Relaxed structures: Pm-3m HoMg(110) on I-42d CuAlS2(110)

2 cells of HoMg(110) on 1 of CuAlS2(110), with [1-1-1] along [1-11]; the film is strained by −0.9% and −1.9% in the plane and +0.5% along its normal. The learned potential PET-MAD placed the film on the substrate, for up to three pairs of terminations. DFT then relaxed up to 6 Å on each side of the interface, with the rest of the substrate held and the rest of the film rigid, and the same atoms of each slab alone.

The interface (10 Al, 10 Cu, 10 Ho, 10 Mg and 20 S atoms), relaxed in r2SCAN+rVV10:
60
Lattice="6.4192 0 0 -2.0808 6.0726 0 0 0 43.2" pbc="T T F"
S -0.998 5.329 6.618
S 3.221 2.352 6.991
Cu 2.865 0.174 7.529
Al 5.089 3.421 7.54
Cu -1.885 5.835 8.639
S 0.036 2.184 8.8
Al 2.129 3.019 8.82
S 2.254 5.283 8.891
Cu 5.379 3.022 10.646
Al 3.233 0.011 10.687
S 3.211 2.269 10.686
S -0.983 5.323 10.715
S 2.205 5.333 12.534
Al 0 0 12.559
S 0.008 2.257 12.583
Cu 2.169 3.036 12.559
Cu 3.21 0 14.424
S 3.246 2.297 14.449
Al -1.04 3.036 14.424
S -1.033 5.293 14.4
Cu 0 0 16.29
S 0.036 2.297 16.265
Al 2.169 3.036 16.29
S 2.177 5.293 16.315
S 3.217 2.257 18.131
Al 3.21 0 18.156
Cu -1.04 3.036 18.156
S -1.004 5.333 18.18
Al 0.005 -0.001 20.043
S 0.013 2.262 20.043
Cu 2.15 3.057 19.975
S 2.207 5.332 19.999
S 3.254 2.255 21.794
Al 5.36 3.036 21.874
S -1.06 5.3 21.936
Cu 1.134 6.035 21.912
S 0.06 2.309 23.722
Al 2.504 2.857 23.844
S 2.103 5.221 23.824
Cu -1.934 5.851 24.066
Ho 4.531 1.292 25.616
Ho 0.15 4.426 25.583
Mg 1.325 1.343 26.005
Mg 3.437 4.324 26.021
Mg -0.923 2.865 28.315
Mg 1.278 5.944 28.317
Ho -1.928 5.912 28.53
Ho 2.277 2.898 28.564
Mg 1.223 1.366 31.103
Ho 4.433 1.366 31.103
Ho 0.183 4.403 31.103
Mg 3.393 4.403 31.103
Mg -0.895 2.881 33.755
Ho 2.31 2.879 33.843
Ho -1.94 5.915 33.843
Mg 1.274 5.918 33.755
Ho 4.444 1.36 36.385
Ho 0.193 4.396 36.385
Mg 1.237 1.361 36.536
Mg 3.406 4.397 36.536

The strained slab of Pm-3m HoMg(110) alone (10 Ho and 10 Mg atoms), relaxed in r2SCAN+rVV10:
20
Lattice="6.4192 0 0 -2.0808 6.0726 0 0 0 24" pbc="T T F"
Mg 1.233 1.368 6.58
Mg 3.403 4.404 6.58
Ho 4.443 1.368 6.855
Ho 0.193 4.404 6.855
Ho 2.317 2.887 9.26
Ho -1.933 5.923 9.26
Mg -0.892 2.887 9.419
Mg 1.277 5.923 9.419
Mg 1.229 1.371 12.005
Ho 4.439 1.371 12.005
Ho 0.189 4.407 12.005
Mg 3.399 4.407 12.005
Mg -0.889 2.886 14.656
Ho 2.316 2.884 14.744
Ho -1.934 5.92 14.744
Mg 1.28 5.922 14.656
Ho 4.45 1.365 17.287
Ho 0.2 4.401 17.287
Mg 1.243 1.365 17.437
Mg 3.412 4.402 17.437
